Relaxed surfaces of InCr2Te4 (Fd-3m)

Miller indices refer to the conventional cell with roughly a = 11.8 Å. A slab's termination, or an adsorbate's site, needn't be the most stable one. Unless it was free, the lattice is the bulk crystal's, which may come from another functional.

A (111) slab (8 Cr, 4 In and 16 Te atoms, net moment 25.9 μB), relaxed in r2SCAN with the first 11 atoms held:
28
Lattice="8.3478 0 0 -4.1739 7.2294 0 0 0 27.1198" pbc="T T F"
Te 2.087 3.615 11.991
Te 4.411 0.137 12.185
Te 8.11 0.137 12.185
Te 6.261 3.341 12.185
In -2.087 6.024 13.134
Cr 6.261 1.205 13.986
In 2.087 3.615 14.838
Te -0.237 2.273 15.787
Te 4.411 2.273 15.787
Te 2.087 6.298 15.787
Te -2.087 6.024 15.981
In -2.087 6.024 7.155
Cr 2.087 3.615 7.984
Te 2.087 1.247 9.109
Te 0.037 4.798 9.109
Te 4.137 4.798 9.109
Te 6.261 1.205 9.161
Cr -0.026 2.395 10.575
Cr 4.2 2.395 10.575
Cr 2.087 6.054 10.575
Cr 4.182 0.005 17.404
Cr 8.339 0.005 17.404
Cr 6.261 3.605 17.404
In 2.087 3.615 18.681
Te 6.261 1.205 18.784
Te 2.087 0.906 19.009
Te -0.259 4.969 19.009
Te 4.432 4.969 19.009

A (111) slab (16 Cr, 8 In and 32 Te atoms, net moment 51.9 μB), relaxed in r2SCAN:
56
Lattice="8.3478 0 0 0 14.4587 0 0 0 27.9718" pbc="T T F"
In 2.087 6.205 7.266
Cr 6.261 3.74 7.811
Te 0.303 11.801 8.897
Te 3.871 11.801 8.897
Te 6.261 1.354 9.033
Te 4.264 4.824 9.131
Te 8.258 4.824 9.131
Te 2.087 8.558 9.146
Te 2.087 1.211 9.154
Te 6.261 8.412 9.185
In 6.261 13.018 9.343
Cr 2.087 13.235 10.512
Cr 0.025 2.42 10.563
Cr 4.149 2.42 10.563
Cr 6.261 6.07 10.636
Cr 0.004 9.588 10.572
Cr 4.17 9.588 10.572
Te 6.261 3.621 12.012
Te 2.087 10.826 11.98
Te 0.243 0.119 12.136
Te 3.931 0.119 12.136
Te 2.087 3.329 12.178
Te 4.427 7.391 12.234
Te 8.095 7.391 12.234
Te 6.261 10.583 12.172
In 2.087 6.029 13.125
In 6.261 13.258 13.175
Cr 2.087 1.173 13.951
Cr 6.261 8.466 14.021
In 6.261 3.61 14.846
In 2.087 10.839 14.797
Te 0.253 2.248 15.738
Te 3.921 2.248 15.738
Te 6.261 6.311 15.794
Te 4.417 9.52 15.836
Te 8.105 9.52 15.836
Te 2.087 13.515 15.8
Te 2.087 6.019 15.96
Te 6.261 13.272 15.992
Cr 2.087 3.569 17.336
Cr 4.178 0.051 17.4
Cr 8.344 0.051 17.4
Cr 4.198 7.219 17.409
Cr 8.323 7.219 17.409
Cr 6.261 10.862 17.46
In 2.087 11.08 18.629
Te 6.261 1.081 18.825
Te 2.087 1.227 18.787
Te 0.09 4.815 18.84
Te 4.084 4.815 18.84
Te 6.261 8.428 18.818
Te 2.087 8.285 18.939
Te 4.477 12.297 19.074
Te 8.045 12.297 19.074
Cr 2.087 5.899 20.161
In 6.261 3.434 20.706

A (100) slab (16 Cr, 8 In and 32 Te atoms, net moment 51.7 μB), relaxed in r2SCAN with the first 26 atoms held:
56
Lattice="8.3478 0 0 0 16.6955 0 0 0 26.1455" pbc="T T F"
Te 4.174 0.237 11.429
Te 4.174 3.937 11.429
Te 4.174 8.585 11.429
Te 4.174 12.284 11.429
Cr 2.087 2.087 11.597
Cr 6.261 2.087 11.597
Cr 2.087 10.435 11.597
Cr 6.261 10.435 11.597
Te 0 0.237 11.765
Te 0 3.937 11.765
Te 0 8.585 11.765
Te 0 12.284 11.765
In 4.174 6.261 13.073
In 4.174 14.609 13.073
Te 1.85 2.087 14.381
Te 6.498 2.087 14.381
Te 1.85 10.435 14.381
Te 6.498 10.435 14.381
Cr 0 0 14.548
Cr 0 4.174 14.548
Cr 0 8.348 14.548
Cr 0 12.522 14.548
Te 1.85 6.261 14.716
Te 6.498 6.261 14.716
Te 1.85 14.609 14.716
Te 6.498 14.609 14.716
In 0 2.087 6.797
Te 2.377 6.276 8.37
Te 5.971 6.276 8.37
Te 2.377 14.593 8.37
Te 5.971 14.593 8.37
Te 2.325 2.087 8.802
Te 6.023 2.087 8.802
Cr 4.174 4.204 8.76
Cr 4.174 8.391 8.799
Te 2.326 10.435 8.824
Te 6.022 10.435 8.824
Cr 4.174 12.478 8.799
Cr 4.174 16.665 8.76
In 0 6.274 9.953
In 0 14.596 9.953
In 4.174 2.087 16.191
In 4.174 10.435 16.187
Te 0 4.405 17.347
Te 0 8.096 17.322
Te 0 12.774 17.322
Te 0 16.465 17.347
Cr 2.08 6.269 17.364
Cr 6.268 6.269 17.364
Cr 2.08 14.6 17.364
Cr 6.268 14.6 17.364
Te 4.174 4.449 17.792
Te 4.174 8.043 17.75
Te 4.174 12.827 17.75
Te 4.174 16.42 17.792
In 0 2.087 19.359

A (211) slab (20 Cr, 10 In and 40 Te atoms, net moment 65.4 μB), relaxed in r2SCAN with the first 36 atoms held:
70
Lattice="8.3478 0 0 0 20.4477 0 0 0 28.7987" pbc="T T F"
Te 6.261 5.015 11.716
Cr 2.087 0 11.99
Te 2.087 4.821 11.99
In 2.087 7.668 11.99
Cr 6.261 10.224 11.99
In 2.087 12.78 11.99
Te 2.087 15.626 11.99
Te 6.261 15.433 12.264
Te 0.237 1.801 13.057
Te 3.937 1.801 13.057
Cr 0 17.04 13.194
Cr 4.174 17.04 13.194
Te 4.411 11.831 13.331
Te 8.11 11.831 13.331
Te 2.087 18.647 14.125
In 6.261 0.852 14.399
Cr 2.087 3.408 14.399
In 6.261 5.964 14.399
Te 6.261 8.811 14.399
Cr 6.261 13.632 14.399
Te 6.261 18.453 14.399
Te 2.087 8.617 14.673
Te 4.411 15.433 15.467
Te 8.11 15.433 15.467
Cr 0 10.224 15.604
Cr 4.174 10.224 15.604
Te 0.237 5.015 15.741
Te 3.937 5.015 15.741
Te 6.261 11.831 16.535
Te 2.087 1.995 16.809
Cr 2.087 6.816 16.809
Te 2.087 11.637 16.809
In 2.087 14.484 16.809
Cr 6.261 17.04 16.809
In 2.087 19.596 16.809
Te 6.261 1.801 17.083
Te 2.087 9.034 7.179
Te 6.261 8.687 7.529
In 2.087 6.509 8.241
Te 4.395 5.044 8.499
Te 8.126 5.044 8.499
Cr 4.193 10.173 8.617
Cr 8.329 10.173 8.617
Te 2.087 11.858 9.325
In 6.261 14.787 9.252
Te 6.261 2.035 9.561
Cr 6.261 6.799 9.574
Te 6.261 11.705 9.638
Te 2.087 1.799 9.879
Cr 0.02 3.412 10.77
Cr 4.154 3.412 10.77
Te 4.464 8.539 10.758
Te 8.058 8.539 10.758
Te 0.249 18.637 10.92
Te 3.925 18.637 10.92
In 6.261 20.074 10.873
Te 0.013 8.431 17.776
Te 4.161 8.431 17.776
Cr 0.023 3.386 18.02
Cr 4.151 3.386 18.02
Te 4.417 18.551 18.207
Te 8.104 18.551 18.207
Cr 2.087 9.764 18.697
Te 2.087 5.004 18.936
Cr 6.261 20.435 19.013
Te 6.261 4.9 19.082
In 6.261 7.913 20.05
Te 4.222 1.551 20.155
Te 8.3 1.551 20.155
Cr 6.261 2.973 20.839

A (210) slab (16 Cr, 8 In and 32 Te atoms, net moment 50 μB), relaxed in r2SCAN with the first 25 atoms held:
56
Lattice="11.8055 0 0 -5.9028 13.199 0 0 0 26.2191" pbc="T T F"
Cr 5.903 2.64 11.13
Te 3.119 2.865 11.055
Cr -2.951 9.239 11.13
Te 8.686 2.415 11.205
Te -0.168 9.314 11.355
In 1.476 0.66 11.79
Te 5.735 5.205 12.224
Cr 2.951 5.28 12.45
Cr 0 11.879 12.45
Te 2.784 12.104 12.375
Te -2.784 11.654 12.525
Te 0.168 5.355 12.675
In 4.427 9.899 13.11
Te 6.071 1.245 13.544
Te -2.784 8.144 13.694
Cr 8.854 1.32 13.769
Te 2.784 7.694 13.845
Cr 0 7.919 13.769
Te -0.168 1.395 13.995
In 7.378 5.94 14.429
Te -0.168 10.484 14.864
Te 2.784 4.185 15.014
Cr 0 3.96 15.089
Cr -2.951 10.559 15.089
Te 9.022 3.735 15.164
Te 5.811 8.094 7.461
Cr -3.457 8.166 7.889
In 4 1.951 8.209
Te 3.162 10.97 8.302
Te -3.174 10.601 8.709
Te 6.123 4.043 8.752
Cr 5.862 10.553 8.802
Te 5.717 13.194 9.567
Te 3.123 6.335 9.835
Cr 5.893 6.554 9.821
Cr 8.849 0.015 9.939
In -0.896 4.267 9.935
In 2.223 8.935 9.893
Te 6.063 0.079 10.004
Te 8.719 6.687 9.992
Te 6.092 9.052 11.049
Te 6.088 10.754 15.16
Te 0.166 6.525 16.177
In 5.015 2.339 16.277
Cr 2.922 6.602 16.264
In 2.277 10.843 16.266
Te -3.104 13.12 16.256
Cr -0.02 0.057 16.379
Te 9.015 0.277 16.375
Te 5.691 6.635 16.616
Te -0.156 2.531 17.39
Cr 5.85 9.262 17.41
Te -3.183 9.21 17.502
Te 3.151 8.827 17.924
Cr -3.47 11.63 18.353
Te 5.796 11.724 18.749
